Relaxed structures: Ibam Ba2ZnAs2(010) on I41/a HfGeO4(112)

1 cell of Ba2ZnAs2(010) on 1 of HfGeO4(112), with [001] along [11-1]; the film is strained by −0.4% and −4.5% in the plane and +1.5% along its normal. The learned potential PET-MAD placed the film on the substrate, for up to three pairs of terminations. DFT then relaxed up to 6 Å on each side of the interface, with the rest of the substrate held and the rest of the film rigid, and the same atoms of each slab alone.

The interface (16 As, 16 Ba, 14 Ge, 14 Hf, 56 O and 8 Zn atoms), relaxed in r2SCAN+rVV10:
124
Lattice="6.2493 0 0 0 6.8527 0 0 0 60.48" pbc="T T F"
O 2.695 5.784 7.177
O 4.712 3.279 7.446
O 2.474 1.771 7.619
O 5.192 0.227 7.801
Ge 4.273 1.759 8.167
O 0.428 4.764 8.156
Hf 4.267 5.142 8.222
Hf 1.325 6.735 8.288
Ge 1.375 3.243 8.368
O 0.533 1.866 9.029
O 2.748 3.931 9.192
O 3.033 6.616 9.447
O 4.401 2.028 9.964
O 4.696 4.81 10.324
O 0.507 6.568 10.31
O 0.866 3.599 10.943
Hf 6.183 1.688 11.104
Ge 3.097 0.02 11.177
Hf 3.118 3.423 11.165
Ge 6.217 5.102 11.151
O 2.163 1.508 11.348
O 4.657 0.341 11.938
O 2.57 5.347 11.898
O 4.883 3.101 12.271
O 0.089 5.466 12.882
O 0.308 1.386 13.217
O 2.402 3.226 13.262
O 2.761 0.2 13.809
Hf 4.984 0 14.009
Ge 1.86 1.713 14.009
Ge 4.984 3.426 14.009
Hf 1.86 5.139 14.009
O 4.083 4.939 14.209
O 4.442 1.913 14.756
O 0.287 3.753 14.801
O 0.506 6.526 15.136
O 1.967 2.04 15.747
O 2.187 4.813 16.082
O 4.281 6.652 16.128
O 4.639 3.627 16.674
Ge 0.614 0 16.874
Hf 3.738 1.713 16.874
Hf 0.614 3.426 16.874
Ge 3.738 5.139 16.874
O 5.962 1.513 17.074
O 0.071 5.34 17.621
O 2.165 0.327 17.666
O 2.385 3.099 18.001
O 3.846 5.466 18.613
O 4.065 1.386 18.948
O 6.16 3.226 18.993
O 0.269 0.2 19.54
Hf 2.492 0 19.74
Ge 5.617 1.713 19.74
Ge 2.492 3.426 19.74
Hf 5.617 5.139 19.74
O 1.591 4.939 19.94
O 1.949 1.913 20.486
O 4.044 3.753 20.532
O 4.263 6.526 20.867
O 5.724 2.023 21.487
O 5.931 4.797 21.819
O 1.777 6.655 21.85
O 2.159 3.637 22.413
Ge 4.399 0.061 22.58
Hf 1.266 1.707 22.638
Hf 4.372 3.431 22.64
Ge 1.242 5.132 22.552
O 3.479 1.54 22.778
O 5.912 0.339 23.431
O 3.834 5.435 23.385
O 6.136 3.077 23.783
O 1.303 5.427 24.283
O 1.653 1.28 24.644
O 3.72 3.309 24.736
Hf 3.071 5.22 25.363
Ge 6.216 3.26 25.543
Hf 0.102 6.784 25.473
O 4.265 6.776 25.736
Ge 2.83 2.083 25.808
O 1.659 3.57 26.152
O 5.497 4.747 26.17
O 5.899 1.771 26.415
O 1.723 6.198 26.695
Ba 3.906 0.589 28.268
Ba 0.792 4.524 28.505
As 3.885 3.908 29.508
As 0.769 1.03 29.669
Zn 2.347 2.501 30.835
Zn 5.436 2.503 30.828
As 0.757 3.901 32.381
As 3.885 1.26 32.475
Ba 3.88 4.699 32.73
Ba 0.757 0.445 32.857
Ba 3.874 1.265 35.826
Ba 0.751 3.912 35.825
As 0.75 0.512 36.252
As 3.877 4.666 36.254
Zn 2.311 6.017 37.738
Zn 5.44 6.014 37.74
As 3.875 0.514 39.221
As 0.753 4.665 39.222
Ba 0.75 1.27 39.649
Ba 3.876 3.91 39.651
Ba 3.876 0.486 42.645
Ba 0.75 4.692 42.647
As 0.752 1.24 43.074
As 3.874 3.938 43.073
Zn 2.315 2.588 44.56
Zn 5.436 2.591 44.559
As 3.877 1.238 46.043
As 0.75 3.941 46.041
Ba 0.751 0.484 46.471
Ba 3.875 4.696 46.469
Ba 3.87 1.286 49.421
Ba 0.748 3.895 49.421
As 0.747 0.549 49.884
As 3.873 4.628 49.886
Zn 2.31 6.018 51.299
Zn 5.435 6.018 51.298
As 3.869 0.56 52.768
As 0.747 4.621 52.766
Ba 0.745 1.139 53.267
Ba 3.872 4.038 53.263

The strained slab of Ibam Ba2ZnAs2(010) alone (16 As, 16 Ba and 8 Zn atoms), relaxed in r2SCAN+rVV10:
40
Lattice="6.2493 0 0 0 6.8527 0 0 0 38.4" pbc="T T F"
Ba 3.854 0.576 7.122
Ba 0.73 4.59 7.121
As 0.729 1.16 7.569
As 3.854 4.009 7.569
Zn 2.292 2.584 9.023
Zn 5.416 2.584 9.023
As 3.854 1.197 10.46
As 0.73 3.97 10.459
Ba 0.73 0.458 10.878
Ba 3.855 4.709 10.88
Ba 3.857 1.257 13.878
Ba 0.733 3.904 13.876
As 0.732 0.504 14.304
As 3.859 4.658 14.305
Zn 2.293 6.008 15.79
Zn 5.422 6.006 15.792
As 3.857 0.506 17.273
As 0.735 4.656 17.274
Ba 0.732 1.262 17.701
Ba 3.858 3.902 17.702
Ba 3.858 0.477 20.697
Ba 0.732 4.684 20.698
As 0.734 1.232 21.126
As 3.856 3.93 21.125
Zn 2.297 2.579 22.612
Zn 5.418 2.582 22.611
As 3.86 1.23 24.095
As 0.733 3.932 24.093
Ba 0.733 0.476 24.523
Ba 3.857 4.688 24.521
Ba 3.852 1.278 27.473
Ba 0.731 3.887 27.473
As 0.73 0.54 27.936
As 3.856 4.62 27.938
Zn 2.292 6.01 29.351
Zn 5.417 6.01 29.35
As 3.852 0.551 30.82
As 0.729 4.613 30.818
Ba 0.727 1.131 31.319
Ba 3.854 4.03 31.315
